Relaxed surfaces of AlRu2GeGa (I4mm)

Miller indices refer to the conventional cell with roughly a = 3.1 Å, c = 14.3 Å. A slab's termination, or an adsorbate's site, needn't be the most stable one. Unless it was free, the lattice is the bulk crystal's, which may come from another functional.

A (001) slab (1 Al, 1 Ga, 1 Ge and 2 Ru atoms), relaxed in RPBE with the first atom held:
5
Lattice="3.1659 0 0 0 3.1659 0 0 0 20.0201" pbc="T T F"
Al 0 0 9.954
Ga 0 0 7.195
Ru 1.583 1.583 8.421
Ru 1.583 1.583 11.488
Ge 0 0 12.782

A (001) slab with H added as an adsorbate (4 Al, 4 Ga, 4 Ge, 1 H and 8 Ru atoms), relaxed in RPBE with the first 12 atoms held:
21
Lattice="6.3319 0 0 0 6.3319 0 0 0 20.0201" pbc="T T F"
Ga 0 0 5.945
Ga 3.166 0 5.945
Ga 0 3.166 5.945
Ga 3.166 3.166 5.945
Ru 1.583 1.583 7.171
Ru 4.749 1.583 7.171
Ru 1.583 4.749 7.171
Ru 4.749 4.749 7.171
Al 0 0 8.704
Al 3.166 0 8.704
Al 0 3.166 8.704
Al 3.166 3.166 8.704
Ru 1.569 1.569 10.265
Ru 4.763 1.569 10.265
Ru 1.569 4.763 10.265
Ru 4.763 4.763 10.265
Ge 3.166 0 11.546
Ge 0 3.166 11.546
Ge 3.166 3.166 11.538
Ge 0 0 11.555
H 0 0 13.11

A (001) slab with H added as an adsorbate (4 Al, 4 Ga, 4 Ge, 1 H and 8 Ru atoms), relaxed in RPBE with the first 8 atoms held:
21
Lattice="6.3319 0 0 0 6.3319 0 0 0 20.0201" pbc="T T F"
Ge 0 0 5.989
Ge 3.166 0 5.989
Ge 0 3.166 5.989
Ge 3.166 3.166 5.989
Ru 1.583 1.583 7.282
Ru 4.749 1.583 7.282
Ru 1.583 4.749 7.282
Ru 4.749 4.749 7.282
Al 3.166 0 8.819
Al 0 3.166 8.819
Al 3.166 3.166 8.822
Al 0 0 8.881
Ru 1.574 1.574 10.33
Ru 4.757 1.574 10.33
Ru 1.574 4.757 10.33
Ru 4.757 4.757 10.33
Ga 3.166 3.166 11.535
Ga 3.166 0 11.555
Ga 0 3.166 11.555
Ga 0 0 11.845
H 0 0 13.423

A (001) slab with CO added as an adsorbate (4 Al, 1 C, 4 Ga, 4 Ge, 1 O and 8 Ru atoms), relaxed in RPBE with the first 8 atoms held:
22
Lattice="6.3319 0 0 0 6.3319 0 0 0 20.0201" pbc="T T F"
Ge 0 0 5.989
Ge 3.166 0 5.989
Ge 0 3.166 5.989
Ge 3.166 3.166 5.989
Ru 1.583 1.583 7.282
Ru 4.749 1.583 7.282
Ru 1.583 4.749 7.282
Ru 4.749 4.749 7.282
Al 0.04 0.04 8.806
Al 3.126 0.04 8.806
Al 0.04 3.126 8.806
Al 3.126 3.126 8.806
Ru 4.749 4.749 10.223
Ru 4.749 1.583 10.295
Ru 1.583 4.749 10.295
Ga 3.29 3.29 11.62
Ga 6.208 3.289 11.62
Ga 3.29 6.208 11.62
Ga 6.208 6.208 11.62
Ru 1.583 1.583 11.898
C 1.583 1.583 13.75
O 1.583 1.583 14.92

A (001) slab with CO added as an adsorbate (4 Al, 1 C, 4 Ga, 4 Ge, 1 O and 8 Ru atoms), relaxed in RPBE with the first 8 atoms held:
22
Lattice="6.3319 0 0 0 6.3319 0 0 0 20.0201" pbc="T T F"
Ge 0 0 5.989
Ge 3.166 0 5.989
Ge 0 3.166 5.989
Ge 3.166 3.166 5.989
Ru 1.583 1.583 7.282
Ru 4.749 1.583 7.282
Ru 1.583 4.749 7.282
Ru 4.749 4.749 7.282
Al 0 0 8.829
Al 3.166 0 8.813
Al 0 3.166 8.813
Al 3.166 3.166 8.815
Ru 1.571 1.571 10.343
Ru 4.761 1.571 10.343
Ru 1.571 4.761 10.343
Ru 4.761 4.76 10.343
Ga 3.166 3.166 11.545
Ga 3.166 0 11.563
Ga 0 3.166 11.563
Ga 0 0 11.658
C 0 6.331 13.769
O 6.331 6.327 14.922

A (001) slab (4 Al, 4 Ga, 4 Ge and 8 Ru atoms), relaxed in RPBE with the first 8 atoms held:
20
Lattice="6.3319 0 0 0 6.3319 0 0 0 20.0201" pbc="T T F"
Ge 0 0 5.989
Ge 3.166 0 5.989
Ge 0 3.166 5.989
Ge 3.166 3.166 5.989
Ru 1.583 1.583 7.282
Ru 4.749 1.583 7.282
Ru 1.583 4.749 7.282
Ru 4.749 4.749 7.282
Al 0.001 0.001 8.817
Al 3.165 0.001 8.817
Al 0.001 3.165 8.817
Al 3.165 3.165 8.817
Ru 1.583 1.583 10.344
Ru 4.749 4.749 10.338
Ru 4.749 1.583 10.352
Ru 1.583 4.749 10.352
Ga 3.167 3.167 11.576
Ga 6.331 3.167 11.576
Ga 3.167 6.331 11.576
Ga 6.331 6.331 11.576
